Relaxed surfaces of Cu2Si2O5 (I422)

Miller indices refer to the conventional cell with roughly a = 8.2 Å, c = 15.6 Å. A slab's termination, or an adsorbate's site, needn't be the most stable one. Unless it was free, the lattice is the bulk crystal's, which may come from another functional.

A (312) slab (40 Cu, 100 O and 40 Si atoms), relaxed in r2SCAN+rVV10+U with the first 61 atoms held:
180
Lattice="10.069 0 0 -3.7513 22.4674 0 0 0 26.7441" pbc="T T F"
Si 5.44 11.231 11.069
O -2.757 22.035 11.25
O 7.811 6.952 11.36
Cu 2.764 7.444 11.355
O 4.511 10.013 11.586
O 3.508 5.782 11.671
O 3.714 3.189 11.821
O 7.077 16.213 11.893
Si 5.471 16.399 11.917
O 3.576 19.69 11.972
Si 4.333 1.74 12.144
O -0.556 3.705 12.139
O 6.655 11.497 12.09
Cu 1.448 14.406 12.119
Cu 5.075 8.402 12.292
Cu -2.041 14.68 12.287
O -0.645 17.977 12.264
O 3.118 0.709 12.365
O -1.009 20.577 12.519
Si -1.738 22.014 12.505
O -1.291 13.005 12.609
Cu 1.242 9.081 12.711
Si 7.46 6.8 12.926
Cu -0.074 16.353 12.974
O 5.855 6.906 13.081
Cu 3.554 10.349 13.148
Si 7.76 11.893 13.191
Si -0.304 19.28 13.158
O 1.283 19.54 13.207
Cu 2.936 5.877 13.441
O 4.963 16.531 13.438
Si 2.871 19.701 13.418
O 5.262 1.825 13.465
O 7.969 5.382 13.49
Si 8.895 4.066 13.579
O -1.494 10.565 13.589
O 8.193 7.967 13.757
O 0.698 14.87 13.76
Cu 6.219 0.278 13.865
O -2.554 22.254 13.87
O 7.966 2.847 14.096
O 3.212 21.085 14.181
O 3.418 18.491 14.331
O 0.463 9.048 14.403
Si -1.142 9.233 14.427
O 7.031 12.525 14.482
O 0.041 4.331 14.6
Cu 4.903 7.241 14.629
O -0.852 19.007 14.649
Si 4.037 17.042 14.654
Cu 8.531 1.237 14.802
Cu 1.415 7.514 14.797
O 2.81 10.812 14.774
O 2.822 16.011 14.875
O 2.446 13.411 15.029
Si 1.717 14.849 15.015
O 2.164 5.84 15.119
Cu 4.697 1.916 15.221
Si -2.905 22.102 15.436
Cu 3.381 9.187 15.484
O 5.559 22.208 15.591
O 4.991 4.532 7.068
O 5.948 9.688 7.397
O 6.263 12.44 7.365
O 2.906 2.811 7.537
Cu 3.273 0.983 7.723
Cu 6.243 5.593 7.872
Si 6.673 10.95 7.937
Cu 6.656 8.15 8.05
O 1.158 19.584 8.01
Si 4.29 3.58 8.094
O -1.793 10.925 8.093
O 5.3 2.33 8.53
O 0.687 9.959 8.543
O 0.867 22.291 8.6
Cu 1.46 2.51 8.657
O 7.5 6.663 8.719
O -1.23 20.795 8.697
Si 5.996 13.217 8.762
Si 0.353 20.729 8.879
Si -0.45 11.085 8.977
O 4.494 13.752 8.983
Cu -0.291 14.462 9.02
O -0.913 16.183 9
O 7.104 0.501 9.114
O 0.029 12.603 9.146
Si 5.589 0.979 9.341
Cu 8.409 1.76 9.301
Cu 1.796 0.053 9.356
O 7.105 14.072 9.433
Si 1.795 18.972 9.429
O 3.871 4.346 9.47
O 6.024 11.476 9.517
O 3.399 19.02 9.457
Cu -2.842 20.229 9.492
O -0.139 2.732 9.715
O -0.328 7.723 9.72
Cu 4.602 21.714 9.728
Si 8.528 6.679 9.94
O 1.31 17.546 9.913
O -0.834 5.213 9.984
Si 0.421 9.129 9.954
Cu -2.338 15.802 10.101
Cu 1.76 15.772 10.066
O 5.541 20.184 10.249
O 1.026 20.198 10.285
O -0.656 10.305 10.457
Si 3.98 13.894 10.535
O 2.382 14.074 10.543
Cu -0.533 17.22 10.487
Cu 0.251 1.137 10.696
Si 0.006 4.077 10.69
O 1.584 4.31 10.704
Si 4.427 19.13 10.72
O 5.207 1.162 10.89
Si 3.196 4.414 10.913
O 1.712 8.943 10.905
Cu -0.449 12.936 10.971
O 5.084 17.706 11.057
O 4.434 12.513 11.24
O 4.696 15.141 11.264
Cu 6.814 3.437 15.453
Si 1.195 4.67 15.693
Si 3.157 12.102 15.663
O 4.755 12.216 15.725
O 8.363 9.42 15.915
Si 6.321 12.544 15.932
O 2.107 3.356 15.959
O -2.298 20.713 16.015
Cu 2.891 21.365 16.007
O 4.765 17.285 16.094
Si -1.111 19.612 16.123
O 1.535 0.833 16.262
O 6.788 6.769 16.261
O 4.271 7.776 16.332
O 1.096 15.166 16.5
Cu 5.823 15.745 16.539
O 6.377 13.998 16.604
O 0.334 20.145 16.57
O 3.96 1.677 16.915
Si 2.378 2.052 16.906
O 7.083 11.522 16.912
O 6.077 4.243 16.981
O 0.452 5.205 17.001
Cu 8.321 0.382 17.088
Si 5.677 7.701 17.138
O 2.634 18.785 17.052
Si 7.618 10.014 17.235
O 2.574 11.834 17.158
O -1.638 18.507 17.221
Si 6.755 5.632 17.476
O 6.235 9.161 17.463
Cu -2.069 16.589 17.525
Si 3.837 17.787 17.495
Cu 5.549 0.744 17.676
Si 1.51 19.846 17.705
Cu 6.869 2.767 17.818
O 3.183 16.334 17.844
O 2.262 21.288 17.778
Cu 6.651 18.533 17.914
Si 1.824 15.466 17.959
Cu 7.398 14.472 18.111
O 8.157 5.244 18.153
O 7.29 1.12 18.375
O 1.807 2.354 18.387
Si -0.295 5.408 18.429
O 5.733 6.59 18.365
O -1.486 9.967 18.492
Si 2.044 12.425 18.549
O 2.272 14.008 18.532
Cu -0.205 17.716 18.528
O 4.928 18.366 18.466
Cu -0.659 8.408 18.824
O 0.838 16.175 19.012
O 0.85 19.214 18.993
O 0.056 6.794 19.102
Cu -0.879 15.367 19.172
O 0.106 4.108 19.334
Si 0.781 2.657 19.648
O 1.459 11.615 19.679

A (100) slab (24 Cu, 60 O and 24 Si atoms), relaxed in r2SCAN+rVV10+U with the first 44 atoms held:
108
Lattice="8.3414 0 0 0 16.3213 0 0 0 26.2718" pbc="T T F"
Cu 6.008 6.841 10.843
Cu 2.334 9.48 10.843
O 6.035 2.527 10.86
O 2.306 13.794 10.86
O 2.306 2.527 11.241
O 6.035 13.794 11.241
Cu 2.334 6.841 11.258
Cu 6.008 9.48 11.258
Si 5.902 2.649 12.459
Si 2.439 13.672 12.459
O 6.224 6.713 12.673
O 2.117 9.609 12.673
Si 2.763 2.649 12.782
Si 5.579 13.672 12.782
O 4.361 2.527 12.915
O 6.484 4.08 12.908
Cu 4.379 6.841 12.888
Cu 3.963 9.48 12.888
O 1.857 12.241 12.908
O 3.981 13.794 12.915
O 2.549 6.713 13.104
O 5.793 9.609 13.104
O 6.719 1.448 13.168
O 1.622 14.873 13.168
Cu 0.208 1.32 13.384
O 2.314 4.08 13.364
O 0.19 5.633 13.357
O 8.151 10.688 13.357
O 6.028 12.241 13.364
Cu 8.133 15.002 13.384
Si 6.933 5.512 13.49
Si 1.408 10.809 13.49
O 2.054 1.448 13.599
O 6.288 14.873 13.599
Si 1.732 5.512 13.813
Si 6.61 10.809 13.813
Cu 6.504 1.32 15.013
O 6.477 5.633 15.031
O 1.865 10.688 15.031
Cu 1.837 15.002 15.013
Cu 1.837 1.32 15.429
O 1.865 5.633 15.411
O 6.477 10.688 15.411
Cu 6.504 15.002 15.429
O 8.308 5.718 7.881
O 0.033 10.603 7.881
O 6.26 1.673 8.346
O 2.081 14.648 8.346
Cu 8.137 1.694 8.523
Cu 0.205 14.628 8.523
Cu 1.934 0.108 8.582
Cu 6.408 16.214 8.582
O 1.621 1.874 8.735
O 6.721 14.447 8.735
O 6.235 4.158 8.754
O 2.106 12.164 8.754
Si 6.982 5.564 8.872
O 5.842 6.704 8.945
O 2.5 9.617 8.945
Si 1.359 10.757 8.872
O 4.012 2.826 9.227
Si 1.002 5.661 9.189
Cu 3.963 6.821 9.22
Cu 4.379 9.501 9.22
Si 7.34 10.661 9.189
O 4.329 13.496 9.227
Si 5.616 2.781 9.321
O 1.883 4.332 9.328
O 6.458 11.989 9.328
Si 2.725 13.54 9.321
O 2.049 6.873 9.407
O 6.293 9.448 9.407
Si 2.462 2.873 9.665
Si 5.879 13.448 9.665
O 8.019 5.617 10.208
O 0.322 10.704 10.208
O 3.848 2.543 16.064
O 4.493 13.778 16.064
Si 6.633 5.287 16.607
Si 1.708 11.034 16.607
O 6.219 1.288 16.865
O 6.054 3.828 16.944
O 2.288 12.493 16.944
O 2.122 15.033 16.865
O 8.183 5.335 17.045
Si 1.445 5.38 16.951
Si 6.896 10.942 16.951
O 0.158 10.986 17.045
Cu 8.133 1.34 17.052
Si 5.172 2.5 17.083
Si 3.169 13.821 17.083
Cu 0.208 14.981 17.052
O 1.671 1.457 17.327
O 6.671 14.865 17.327
Si 2.811 2.596 17.4
Si 5.53 13.725 17.4
O 2.064 4.003 17.517
O 5.791 6.286 17.537
O 2.55 10.035 17.537
O 6.277 12.318 17.517
Cu 3.966 6.467 17.749
Cu 6.104 8.053 17.69
Cu 2.237 8.268 17.69
Cu 4.375 9.854 17.749
O 2.089 6.488 17.926
O 6.252 9.834 17.926
O 4.138 2.442 18.391
O 4.204 13.879 18.391

A (100) slab (24 Cu, 60 O and 24 Si atoms), relaxed in r2SCAN+rVV10+U with the first 44 atoms held:
108
Lattice="8.3414 0 0 0 16.3213 0 0 0 27.0679" pbc="T T F"
Cu 6.504 1.32 11.241
Cu 1.837 15.002 11.241
O 6.477 5.633 11.258
O 1.865 10.688 11.258
O 1.865 5.633 11.639
O 6.477 10.688 11.639
Cu 1.837 1.32 11.657
Cu 6.504 15.002 11.657
Si 6.61 5.512 12.857
Si 1.732 10.809 12.857
O 6.288 1.448 13.071
O 2.054 14.873 13.071
Si 1.408 5.512 13.18
Si 6.933 10.809 13.18
Cu 8.133 1.32 13.286
O 6.028 4.08 13.306
O 8.151 5.633 13.313
O 0.19 10.688 13.313
O 2.314 12.241 13.306
Cu 0.208 15.002 13.286
O 1.622 1.448 13.502
O 6.719 14.873 13.502
O 5.793 6.713 13.566
O 2.549 9.609 13.566
O 3.981 2.527 13.755
O 1.857 4.08 13.762
Cu 3.963 6.841 13.782
Cu 4.379 9.48 13.782
O 6.484 12.241 13.762
O 4.361 13.794 13.755
Si 5.579 2.649 13.888
Si 2.763 13.672 13.888
O 2.117 6.713 13.997
O 6.224 9.609 13.997
Si 2.439 2.649 14.211
Si 5.902 13.672 14.211
O 6.035 2.527 15.429
Cu 6.008 6.841 15.411
Cu 2.334 9.48 15.411
O 2.306 13.794 15.429
O 2.306 2.527 15.809
Cu 2.334 6.841 15.827
Cu 6.008 9.48 15.827
O 6.035 13.794 15.809
Cu 4.757 4.936 7.967
Cu 3.584 11.386 7.967
O 4.328 2.917 8.277
O 4.013 13.404 8.277
O 6.039 6.296 8.674
O 2.302 10.025 8.674
Cu 4.35 6.924 9.179
Cu 3.992 9.397 9.179
O 6.725 3.9 9.338
O 1.617 12.421 9.338
O 6.535 1.388 9.367
Si 5.619 2.734 9.381
O 2.417 4.361 9.445
O 5.924 11.96 9.445
Si 2.722 13.587 9.381
O 1.806 14.934 9.367
O 2.559 7.04 9.489
O 5.782 9.281 9.489
Cu 0.154 1.548 9.638
Si 3.163 2.957 9.575
O 0.199 5.781 9.588
O 8.143 10.54 9.588
Si 5.179 13.364 9.575
Cu 8.187 14.774 9.638
Si 6.964 5.497 9.719
Si 1.378 10.825 9.719
O 2.086 1.768 9.805
O 6.255 14.553 9.805
Si 1.771 5.783 10.025
Si 6.571 10.539 10.025
O 4.472 2.821 10.606
O 3.869 13.5 10.606
O 0.301 5.339 16.462
O 8.04 10.982 16.462
Si 5.941 2.378 17.043
Si 2.4 13.943 17.043
Si 2.793 2.664 17.349
O 6.257 6.393 17.263
O 2.084 9.928 17.263
Si 5.549 13.657 17.349
Cu 4.325 6.613 17.43
Cu 4.017 9.708 17.43
O 4.369 2.379 17.48
Si 7.333 5.204 17.493
Si 1.008 11.118 17.493
O 3.972 13.942 17.48
O 6.73 1.12 17.579
O 6.588 3.799 17.623
O 1.753 12.522 17.623
O 1.612 15.201 17.579
O 2.554 4.261 17.73
Si 1.449 5.427 17.687
O 2.365 6.773 17.7
O 5.977 9.548 17.7
Si 6.893 10.895 17.687
O 5.787 12.061 17.73
Cu 0.179 1.237 17.888
Cu 8.162 15.084 17.888
O 1.869 1.865 18.394
O 6.473 14.457 18.394
O 0.158 5.243 18.791
O 8.184 11.078 18.791
Cu 0.586 3.225 19.101
Cu 7.755 13.096 19.101

A (312) slab (40 Cu, 100 O and 40 Si atoms), relaxed in r2SCAN+rVV10+U with the first 64 atoms held:
180
Lattice="10.069 0 0 -3.7513 22.4674 0 0 0 26.7904" pbc="T T F"
Cu 2.764 7.444 11.181
O 4.511 10.013 11.412
O 3.508 5.782 11.497
O 3.714 3.189 11.647
O 7.077 16.213 11.719
Si 5.471 16.399 11.743
O 3.576 19.69 11.798
O 6.655 11.497 11.916
Cu 1.448 14.406 11.945
Si 4.333 1.74 11.97
O -0.556 3.705 11.965
Cu 5.075 8.402 12.118
Cu -2.041 14.68 12.113
O -0.645 17.977 12.09
O 3.118 0.709 12.191
O -1.009 20.577 12.345
Si -1.738 22.014 12.331
O -1.291 13.005 12.435
Cu 1.242 9.081 12.537
Si 7.46 6.8 12.752
Cu -0.074 16.353 12.8
O 5.855 6.906 12.907
Cu 3.554 10.349 12.974
Si 7.76 11.893 13.017
Si -0.304 19.28 12.984
O 1.283 19.54 13.033
Si 2.871 19.701 13.244
O 5.262 1.825 13.291
O 7.969 5.382 13.316
Cu 2.936 5.877 13.267
O 4.963 16.531 13.264
Si 8.895 4.066 13.405
O -1.494 10.565 13.415
O 8.193 7.967 13.583
O 0.698 14.87 13.585
Cu 6.219 0.278 13.691
O -2.554 22.254 13.696
O 7.966 2.847 13.922
O 3.212 21.085 14.007
O 0.463 9.048 14.229
O 3.418 18.491 14.157
Si -1.142 9.233 14.253
O 7.031 12.525 14.308
O 0.041 4.331 14.426
Cu 4.903 7.241 14.455
Si 4.037 17.042 14.48
O -0.852 19.007 14.475
Cu 8.531 1.237 14.628
Cu 1.415 7.514 14.623
O 2.81 10.812 14.6
O 2.822 16.011 14.701
Si 1.717 14.849 14.841
O 2.164 5.84 14.945
O 2.446 13.411 14.855
Cu 4.697 1.916 15.047
Cu 3.381 9.187 15.31
Si -2.905 22.102 15.262
O 5.559 22.208 15.417
Cu 7.009 3.183 15.483
Si 1.146 4.727 15.527
Si 3.151 12.115 15.493
O 4.738 12.375 15.543
O 8.418 9.366 15.773
O 4.965 17.127 15.801
O 5.008 4.616 6.782
Cu 7.847 0.122 7.235
O 5.852 11.998 7.171
Cu -3.607 21.883 7.32
O 5.391 9.313 7.717
O -1.802 20.779 7.814
O 7.846 10.422 7.994
Si 6.236 10.601 7.955
Cu 9.473 1.468 8.137
Si 4.746 3.862 8.062
Cu 6.285 7.801 8.178
O 5.205 2.349 8.342
O 0.424 9.871 8.36
Si 5.962 13.057 8.433
O 6.465 0.004 8.621
O 7.355 6.464 8.652
Cu -2.11 13.962 8.714
Si -0.518 21.187 8.651
O 3.796 0.192 8.758
Si -0.867 10.805 8.808
O 4.529 13.719 8.847
O 1.028 17.427 8.807
O -0.653 12.399 8.857
O -0.861 15.384 8.856
O 0.679 20.131 8.909
Si 5.282 0.925 9.122
Si 1.597 18.829 9.171
Cu 4.927 21.856 9.226
O 3.888 4.387 9.299
O 3.137 19.047 9.404
O -0.325 7.557 9.5
O 5.856 11.431 9.459
O -0.221 2.582 9.61
Cu 0.712 14.811 9.58
Cu -2.678 20.888 9.569
Si 8.494 6.538 9.748
O 9.217 5.091 9.784
Si 0.305 9.005 9.776
O 5.479 20.14 9.921
Cu -1.961 15.991 10.146
O -0.868 10.076 10.326
Si 3.927 13.944 10.349
O 2.337 14.163 10.328
Cu 0.288 1.015 10.397
Cu 0.082 17.418 10.444
Si -0.014 3.932 10.462
O 1.569 4.266 10.519
Si 4.397 19.151 10.518
O 5.234 1.197 10.721
Si 3.15 4.406 10.744
O 1.63 8.91 10.711
Cu -0.742 12.885 10.656
O 5.028 17.71 10.876
Si 5.328 11.346 11.038
O 4.698 15.161 11.064
O -2.782 21.956 11.12
O 7.877 6.924 11.206
O 4.329 12.608 11.204
Si 6.341 12.434 15.747
O 2.03 3.392 15.81
O -2.36 20.693 15.835
Cu 2.75 21.106 15.811
Si -1.469 19.356 15.929
O 1.552 0.819 16.085
O 4.157 7.691 16.085
O 0.964 15.12 16.249
Cu 5.933 15.569 16.32
O -2.358 18.162 16.544
O 6.647 13.815 16.559
Si 2.31 2.084 16.713
O 6.821 11.221 16.656
Cu 8.13 0.459 16.821
O 3.893 1.797 16.8
O -0.129 19.534 16.826
O 6.215 4.05 16.865
O 0.408 5.2 16.864
Si 7.514 9.793 17.046
O 2.65 12.066 17.028
Cu -1.596 16.545 16.987
O 6.323 8.719 17.165
O 6.464 1.153 17.282
Cu 4.145 17.515 17.399
Si 4.996 7.855 17.496
O 2.054 20.978 17.505
Cu 4.894 0.3 17.66
O 8.095 5.77 17.772
Cu 5.266 13.672 17.828
Si 0.52 14.945 17.797
O -1.071 14.998 17.891
Si 6.59 5.188 18.023
O 5.514 6.372 17.954
Cu 6.494 17.384 17.996
Si 0.63 20.331 18.004
O 8.928 1.86 18.174
O 1.553 2.41 18.159
Cu 6.612 2.684 18.226
Si -0.417 5.633 18.209
O 8.401 9.925 18.363
Si 0.042 2.806 18.475
Si 2.561 12.791 18.511
O 1.17 13.683 18.517
Cu 7.15 15.133 18.537
O 1.03 16.373 18.541
O -0.133 21.614 18.544
O 4.073 8.517 18.608
Cu -0.668 8.476 18.69
O 3.72 13.937 18.746
Si 1.807 17.696 18.84
Cu 4.814 15.733 18.889
O 0.149 6.897 18.956
O 1.017 19.046 19.033
O -0.203 4.232 19.113
Cu 3.35 10.064 19.096
O 3.355 17.642 19.069
O 6.576 4.18 19.285
O 2.585 11.621 19.586

A (112) slab (24 Cu, 60 O and 24 Si atoms), relaxed in r2SCAN+rVV10+U with the first 41 atoms held:
108
Lattice="10.069 0 0 0 11.7965 0 0 0 28.4012" pbc="T T F"
O 5.619 3.299 11.276
O 5.262 8.497 11.77
O 3.872 1.453 11.85
Cu 8.531 7.05 11.972
Si 10.061 0.229 12.124
O 3.714 10.612 12.068
Cu 8.358 4.452 12.211
O 1.579 0.323 12.371
O 1.579 5.575 12.371
Cu 4.87 4.452 12.532
Si 3.167 0.229 12.619
O 9.513 10.612 12.674
Cu 4.697 7.05 12.77
O 9.356 1.453 12.892
O 7.966 8.497 12.972
O 7.609 3.299 13.467
O 3.918 5.593 13.63
Si 8.895 9.576 13.738
Si 2.313 5.67 13.801
Si 8.627 2.22 14.108
Cu 7.009 7.344 14.078
O 3.508 0.305 14.197
Cu 6.836 4.746 14.316
O 1.962 7.082 14.494
O 0.041 8.847 14.5
O 1.804 4.445 14.711
O 7.969 10.344 14.811
O 7.811 1.184 15.029
O 9.732 2.949 15.023
Cu 2.936 10.644 15.207
O 6.265 6.203 15.326
Cu 2.764 1.446 15.445
Si 1.146 8.118 15.415
Si 7.46 11.568 15.722
Si 0.878 3.678 15.785
O 5.855 11.491 15.893
O 2.164 9.197 16.056
O 1.807 2.599 16.551
O 0.417 7.351 16.631
Cu 5.075 1.152 16.753
O 0.259 4.714 16.849
O 7.935 4.921 7.431
O 7.478 7.691 7.434
O 5.414 5.934 7.49
O 4.146 11.624 7.748
Cu 2.801 1.107 7.85
Si 7.202 6.19 7.892
Si 3.974 6.011 7.99
Cu 7.213 9.367 7.975
O 1.549 2.495 8.129
O 2.968 4.794 8.063
Cu 2.693 10.448 8.062
O 6.803 11.172 8.324
O 3.288 7.368 8.423
O 1.389 9.172 8.578
Si 5.317 11.482 8.878
Si 2.32 3.61 9.009
Cu 0.567 1.333 9.216
Si 2.129 8.008 9.418
Cu 8.25 11.557 9.41
Cu 0.493 10.562 9.455
O 7.023 6.212 9.572
O 3.595 2.912 9.692
O 5.436 1.038 9.79
O 4.868 10.2 9.784
O 1.203 6.842 9.992
O 1.359 4.246 10.13
Cu 6.41 4.715 10.396
O 9.762 0.226 10.491
Si 4.664 2.17 10.647
Cu 6.221 7.39 10.655
O 2.898 8.634 10.68
Si 0.846 5.565 10.927
O 9.329 5.576 11.137
Si 4.218 9.487 11.066
Si 6.664 6.077 16.881
Cu 4.942 10.343 17.023
O 8.207 11.521 17.138
O 8.219 6.321 17.191
O 6.298 4.573 17.371
Si 9.809 6.134 17.42
Cu 1.316 10.215 17.421
O 5.802 7.148 17.728
Cu 2.014 1.368 17.953
O 5.566 2.244 18.308
O 4.248 9.192 18.344
Si 8.823 11.467 18.616
Si 6.117 3.671 18.691
O 0.135 10.749 18.723
Si 5.096 7.978 18.905
Cu 3.317 10.734 18.907
O 0.121 6.179 18.982
Cu 4.146 1.326 19.06
O 8.74 1.215 19.186
O 2.587 0.498 19.474
O 7.534 3.546 19.505
O 7.689 10.636 19.531
O 5.124 4.51 19.703
O 4.135 6.948 19.75
Si 8.836 2.664 19.804
Cu 0.456 4.526 19.95
Si 3.826 5.397 19.926
O 6.266 8.454 19.956
Cu 9.485 7.452 20.086
Si 7.659 9.19 20.17
O 2.46 4.849 20.304
O 9.872 3.027 20.9
O 8.685 8.655 21.213

A (112) slab (24 Cu, 60 O and 24 Si atoms), relaxed in r2SCAN+rVV10+U with the first 44 atoms held:
108
Lattice="10.069 0 0 0 11.7965 0 0 0 28.3591" pbc="T T F"
O 8.717 2.599 11.649
O 7.327 7.351 11.728
Cu 1.917 1.152 11.85
O 7.17 4.714 11.946
Si 3.447 6.127 12.002
Cu 1.744 10.35 12.089
O 5.035 6.221 12.249
O 5.035 11.474 12.249
Cu 8.325 10.35 12.41
Si 6.622 6.127 12.497
Cu 8.152 1.152 12.648
O 2.9 4.714 12.552
O 2.742 7.351 12.77
O 1.352 2.599 12.85
O 0.995 9.197 13.345
O 7.373 11.491 13.508
Si 2.281 3.678 13.616
Si 5.768 11.568 13.679
Cu 0.395 1.446 13.956
Si 2.013 8.118 13.986
O 6.963 6.203 14.075
Cu 0.222 10.644 14.194
O 5.417 1.184 14.372
O 3.496 2.949 14.378
O 5.259 10.344 14.59
O 1.355 4.445 14.69
O 1.197 7.082 14.907
O 3.118 8.847 14.901
Cu 6.392 4.746 15.085
O 9.72 0.305 15.204
Si 4.601 2.22 15.293
Cu 6.219 7.344 15.323
Si 0.846 5.67 15.6
Si 4.333 9.576 15.663
O 9.31 5.593 15.771
O 5.619 3.299 15.934
O 5.262 8.497 16.429
O 3.872 1.453 16.509
Cu 8.531 7.05 16.631
O 3.714 10.612 16.727
Si 10.061 0.229 16.782
Cu 8.358 4.452 16.869
O 1.579 0.323 17.03
O 1.579 5.575 17.03
Si 6.785 0.225 6.946
O 8.523 0.197 7.026
O 0.019 9.764 7.564
O 7.592 5.638 7.665
O 6.547 10.53 7.703
Cu 6.302 7.003 7.841
Cu 0.26 7.944 7.819
Cu 6.104 4.535 7.932
Si 9.558 11.181 7.896
O 0.195 6.015 8.081
O 5.118 8.402 8.206
O 6.439 1.226 8.259
O 4.732 3.313 8.405
Si 8.793 5.793 8.754
Si 5.832 9.712 8.872
O 0.108 0.171 9.156
Si 5.582 2.17 9.218
Cu 1.645 6.118 9.219
Cu 4.101 7.283 9.234
Cu 3.937 4.707 9.339
O 8.577 7.226 9.502
O 4.744 10.534 9.739
O 8.767 4.563 9.828
O 6.957 9.25 9.945
O 6.624 3.001 10.132
O 4.607 1.329 10.206
O 3.144 6.135 10.375
Cu 9.92 10.584 10.425
Cu 9.548 1.364 10.477
Si 8.018 8.243 10.607
Si 4.297 11.652 10.814
Si 7.842 3.719 10.884
O 2.687 11.508 10.987
O 9.19 9.116 11.29
Cu 4.865 4.567 17.086
Si 3.171 0.221 17.305
O 9.391 10.682 17.323
O 9.409 1.529 17.503
O 3.953 5.844 18.001
Cu 5.36 7.283 17.98
O 8.877 8.273 18.084
O 7.681 3.345 18.248
Si 2.404 6.046 18.33
Si 9.409 9.686 18.601
O 2.075 7.55 18.703
Si 8.811 2.336 18.754
O 3.524 0.303 18.864
Cu 6.811 4.893 18.854
Cu 7.567 7.342 18.951
O 0.761 9.696 19.298
O 10.005 3.158 19.508
O 1.905 4.963 19.486
O 6.128 6.442 19.496
O 8.277 10.356 19.631
O 8.194 1.227 19.797
Si 7.418 11.641 19.923
Cu 2.842 1.54 20.003
Si 1.392 3.576 20.003
Si 1.783 8.567 19.998
Cu 4.314 10.643 20.036
O 3.135 9.352 20.349
O 5.943 11.598 20.313
O 2.101 2.769 21.132
O 1.123 7.785 21.186
